Relaxed structures: monolayer GaTe on ZrC(100)

The learned potential PET-MAD placed the sheet on the contact. DFT then relaxed the sheet and the contact's outer planes.

The sheet on a slab of the contact (C60Ga24Te24Zr60), relaxed in r2SCAN+rVV10:
168
Lattice="0 14.0776 0 -12.1915 -7.0388 0 0 0 29.3219" pbc="T T F"
C -9.753 -4.692 7.033
C -7.315 -2.346 7.033
C -9.753 0 7.033
C -4.877 0 7.033
C 0 0 7.033
C -7.315 2.346 7.033
C -2.438 2.346 7.033
C -9.753 4.692 7.033
C -4.877 4.692 7.033
C 0 4.692 7.033
C -7.315 7.039 7.033
C -2.438 7.039 7.033
C -4.877 9.385 7.033
C 0 9.385 7.033
C -2.438 11.731 7.033
Zr -9.753 -2.346 7.084
Zr -4.877 -2.346 7.084
Zr -7.315 0 7.084
Zr -2.438 0 7.084
Zr -9.753 2.346 7.084
Zr -4.877 2.346 7.084
Zr 0 2.346 7.084
Zr -7.315 4.693 7.084
Zr -2.438 4.693 7.084
Zr -9.753 7.039 7.084
Zr -4.877 7.039 7.084
Zr 0 7.039 7.084
Zr -7.315 9.385 7.084
Zr -2.438 9.385 7.084
Zr 0 11.731 7.084
Zr -9.753 -4.692 9.347
C -9.753 -2.346 9.318
Zr -7.315 -2.346 9.347
C -4.877 -2.346 9.318
Zr -9.753 0 9.347
C -7.315 0 9.318
Zr -4.877 0 9.347
C -2.438 0 9.318
Zr 0 0 9.347
C -9.753 2.346 9.318
Zr -7.315 2.346 9.347
C -4.877 2.346 9.318
Zr -2.438 2.346 9.347
C 0 2.346 9.318
Zr -9.753 4.692 9.347
C -7.315 4.693 9.318
Zr -4.877 4.692 9.347
C -2.438 4.693 9.318
Zr 0 4.692 9.347
C -9.753 7.039 9.318
Zr -7.315 7.039 9.347
C -4.877 7.039 9.318
Zr -2.438 7.039 9.347
C 0 7.039 9.318
C -7.315 9.385 9.318
Zr -4.877 9.385 9.347
C -2.438 9.385 9.318
Zr 0 9.385 9.347
Zr -2.438 11.731 9.347
C 0 11.731 9.318
C -9.753 -4.692 11.682
Zr -9.753 -2.346 11.658
C -7.315 -2.346 11.682
Zr -4.877 -2.346 11.658
C -9.753 0 11.682
Zr -7.315 0 11.658
C -4.877 0 11.682
Zr -2.438 0 11.658
C 0 0 11.682
Zr -9.753 2.346 11.658
C -7.315 2.346 11.682
Zr -4.877 2.346 11.658
C -2.438 2.346 11.682
Zr 0 2.346 11.658
C -9.753 4.692 11.682
Zr -7.315 4.693 11.658
C -4.877 4.692 11.682
Zr -2.438 4.693 11.658
C 0 4.692 11.682
Zr -9.753 7.039 11.658
C -7.315 7.039 11.682
Zr -4.877 7.039 11.658
C -2.438 7.039 11.682
Zr 0 7.039 11.658
Zr -7.315 9.385 11.658
C -4.877 9.385 11.682
Zr -2.438 9.385 11.658
C 0 9.385 11.682
C -2.438 11.731 11.682
Zr 0 11.731 11.658
Zr -12.184 -2.338 13.946
Zr -7.321 -2.337 13.948
Zr -9.754 0.013 13.915
Zr -4.875 0.006 13.915
Zr -7.308 2.349 13.917
Zr -2.424 2.341 13.941
C -9.755 2.363 13.944
Zr -9.755 4.686 13.911
Zr -4.864 4.694 13.926
Zr -12.188 7.028 13.924
Zr -7.319 7.026 13.925
Zr -2.442 7.042 13.916
Zr -4.891 9.379 13.944
Zr -0.011 9.387 13.92
Zr -2.453 11.735 13.931
C -12.166 -4.699 13.968
Zr -9.752 -4.7 13.953
C -9.748 -2.335 13.972
C -4.903 -2.343 13.965
C -12.19 0.019 13.962
C -7.313 0.022 13.962
C -2.433 -0.003 13.961
C -4.838 2.354 13.953
C -7.296 4.673 13.952
C -2.405 4.693 13.963
C -9.751 7.018 13.961
C -4.878 7.031 13.961
C -7.33 9.378 13.969
C -2.474 9.39 13.956
C -0.02 11.714 13.953
Te -11.751 -1.693 17.223
Te -7.624 -1.695 17.221
Te -9.687 -5.146 17.266
Te -3.514 -1.66 17.256
Te -9.678 1.865 17.323
Te -5.667 1.876 17.294
Te -1.608 1.889 17.26
Te -11.674 5.449 17.329
Te -3.659 5.39 17.269
Te -7.68 5.458 17.335
Te -5.571 8.928 17.261
Te -1.5 8.918 17.286
Ga -11.738 -4.001 18.529
Ga -7.632 -4.002 18.527
Ga -9.684 -0.521 18.491
Ga -5.609 -0.5 18.502
Ga -1.563 6.546 18.509
Ga -1.554 -0.45 18.57
Ga -3.618 3.049 18.56
Ga -11.699 3.066 18.591
Ga -7.661 3.07 18.592
Ga -9.682 6.618 18.626
Ga -5.618 6.597 18.585
Ga -3.553 10.085 18.553
Ga -9.685 -0.511 20.927
Ga -5.601 -0.488 20.938
Ga -1.573 6.56 20.946
Ga -11.729 -4.002 20.963
Ga -7.64 -4.004 20.962
Ga -1.545 -0.437 20.999
Ga -11.706 3.086 21.012
Ga -7.657 3.09 21.013
Ga -3.604 3.062 20.987
Ga -9.682 6.624 21.046
Ga -5.627 6.608 21.012
Ga -3.568 10.096 20.982
Te -11.725 -1.643 22.2
Te -7.642 -1.644 22.195
Te -3.579 -1.633 22.236
Te -9.681 1.84 22.205
Te -5.627 1.856 22.219
Te -3.592 5.409 22.245
Te -1.546 8.901 22.226
Te -9.684 -5.103 22.275
Te -1.566 1.904 22.259
Te -11.717 5.424 22.284
Te -7.649 5.425 22.289
Te -5.608 8.951 22.264

The sheet on a slab of the contact (C75Ga24Te24Zr75), relaxed in r2SCAN+rVV10:
198
Lattice="0 14.0776 0 -12.1915 -7.0388 0 0 0 31.6806" pbc="T T F"
C -9.753 -2.346 7.034
C -4.877 -2.346 7.034
C -7.315 0 7.034
C -2.438 0 7.034
C -9.753 2.346 7.034
C -4.877 2.346 7.034
C 0 2.346 7.034
C -7.315 4.693 7.034
C -2.438 4.693 7.034
C -9.753 7.039 7.034
C -4.877 7.039 7.034
C 0 7.039 7.034
C -7.315 9.385 7.034
C -2.438 9.385 7.034
C 0 11.731 7.034
Zr -9.753 -4.692 7.087
Zr -7.315 -2.346 7.087
Zr -9.753 0 7.087
Zr -4.877 0 7.087
Zr 0 0 7.087
Zr -7.315 2.346 7.087
Zr -2.438 2.346 7.087
Zr -9.753 4.692 7.087
Zr -4.877 4.692 7.087
Zr 0 4.692 7.087
Zr -7.315 7.039 7.087
Zr -2.438 7.039 7.087
Zr -4.877 9.385 7.087
Zr 0 9.385 7.087
Zr -2.438 11.731 7.087
C -9.753 -4.692 9.316
Zr -9.753 -2.346 9.35
C -7.315 -2.346 9.316
Zr -4.877 -2.346 9.35
C -9.753 0 9.316
Zr -7.315 0 9.35
C -4.877 0 9.316
Zr -2.438 0 9.35
C 0 0 9.316
Zr -9.753 2.346 9.35
C -7.315 2.346 9.316
Zr -4.877 2.346 9.35
C -2.438 2.346 9.316
Zr 0 2.346 9.35
C -9.753 4.692 9.316
Zr -7.315 4.693 9.35
C -4.877 4.692 9.316
Zr -2.438 4.693 9.35
C 0 4.692 9.316
Zr -9.753 7.039 9.35
C -7.315 7.039 9.316
Zr -4.877 7.039 9.35
C -2.438 7.039 9.316
Zr 0 7.039 9.35
Zr -7.315 9.385 9.35
C -4.877 9.385 9.316
Zr -2.438 9.385 9.35
C 0 9.385 9.316
C -2.438 11.731 9.316
Zr 0 11.731 9.35
Zr -9.753 -4.692 11.674
C -9.753 -2.346 11.67
Zr -7.315 -2.346 11.674
C -4.877 -2.346 11.67
Zr -9.753 0 11.674
C -7.315 0 11.67
Zr -4.877 0 11.674
C -2.438 0 11.67
Zr 0 0 11.674
C -9.753 2.346 11.67
Zr -7.315 2.346 11.674
C -4.877 2.346 11.67
Zr -2.438 2.346 11.674
C 0 2.346 11.67
Zr -9.753 4.692 11.674
C -7.315 4.693 11.67
Zr -4.877 4.692 11.674
C -2.438 4.693 11.67
Zr 0 4.692 11.674
C -9.753 7.039 11.67
Zr -7.315 7.039 11.674
C -4.877 7.039 11.67
Zr -2.438 7.039 11.674
C 0 7.039 11.67
C -7.315 9.385 11.67
Zr -4.877 9.385 11.674
C -2.438 9.385 11.67
Zr 0 9.385 11.674
Zr -2.438 11.731 11.674
C 0 11.731 11.67
C -9.753 -4.692 14.028
Zr -9.753 -2.346 13.997
C -7.315 -2.346 14.028
Zr -4.877 -2.346 13.997
C -9.753 0 14.028
Zr -7.315 0 13.997
C -4.877 0 14.028
Zr -2.438 0 13.997
C 0 0 14.028
Zr -9.753 2.346 13.997
C -7.315 2.346 14.028
Zr -4.877 2.346 13.997
C -2.438 2.346 14.028
Zr 0 2.346 13.997
C -9.753 4.692 14.028
Zr -7.315 4.693 13.997
C -4.877 4.692 14.028
Zr -2.438 4.693 13.997
C 0 4.692 14.028
Zr -9.753 7.039 13.997
C -7.315 7.039 14.028
Zr -4.877 7.039 13.997
C -2.438 7.039 14.028
Zr 0 7.039 13.997
Zr -7.315 9.385 13.997
C -4.877 9.385 14.028
Zr -2.438 9.385 13.997
C 0 9.385 14.028
C -2.438 11.731 14.028
Zr 0 11.731 13.997
C -12.153 -4.685 16.294
Zr -9.74 -4.698 16.28
Zr -12.181 -2.345 16.265
C -9.72 -2.346 16.304
Zr -7.308 -2.337 16.285
C -4.869 -2.336 16.312
Zr -9.758 0.003 16.255
C -7.312 0.018 16.303
Zr -4.878 0.014 16.255
C -2.433 0.021 16.303
Zr 0.001 0.005 16.255
Zr -7.328 2.348 16.26
Zr -2.432 2.349 16.257
C -9.784 2.352 16.296
C -4.875 2.362 16.285
Zr -9.769 4.695 16.269
C -7.33 4.676 16.294
Zr -4.88 4.686 16.251
C -2.418 4.674 16.293
C -9.745 7.036 16.302
Zr -7.313 7.028 16.264
C -4.872 7.019 16.303
Zr -2.443 7.026 16.265
C 0.001 7.032 16.302
C -7.288 9.38 16.309
Zr -4.877 9.377 16.293
C -2.451 9.379 16.31
Zr -0.015 9.379 16.283
Zr -2.446 11.74 16.287
C -0.022 11.735 16.306
Te -8.931 -5.135 19.609
Te -6.881 -1.676 19.571
Te -10.979 -1.633 19.619
Te -8.822 1.896 19.637
Te -0.799 1.893 19.644
Te -10.839 5.397 19.607
Te -4.818 8.946 19.614
Te -0.701 8.944 19.61
Te -2.754 12.4 19.57
Te -4.809 1.885 19.674
Te -6.808 5.465 19.679
Te -2.81 5.473 19.683
Ga -4.815 -0.504 20.84
Ga -10.941 -3.973 20.909
Ga -8.885 -0.476 20.859
Ga -10.876 3.063 20.903
Ga -6.831 3.084 20.942
Ga -2.793 3.086 20.943
Ga -8.877 6.606 20.921
Ga -0.749 6.612 20.933
Ga -6.869 10.092 20.876
Ga -2.763 10.091 20.874
Ga -0.74 13.595 20.853
Ga -4.814 6.634 20.971
Ga -10.927 -3.96 23.336
Ga -8.894 -0.463 23.296
Ga -4.816 -0.493 23.276
Ga -10.891 3.074 23.331
Ga -8.869 6.618 23.35
Ga -6.86 10.092 23.31
Ga -2.771 10.09 23.309
Ga -0.733 13.608 23.29
Ga -6.837 3.103 23.363
Ga -2.788 3.105 23.364
Ga -4.813 6.638 23.392
Ga -0.757 6.623 23.359
Te -6.855 -1.628 24.549
Te -2.774 12.449 24.544
Te -8.888 -5.118 24.608
Te -10.914 -1.614 24.593
Te -8.869 1.879 24.576
Te -4.813 1.856 24.556
Te -0.758 1.873 24.57
Te -10.903 5.422 24.586
Te -6.848 5.441 24.633
Te -2.78 5.442 24.637
Te -4.815 8.989 24.621
Te -0.74 8.966 24.611
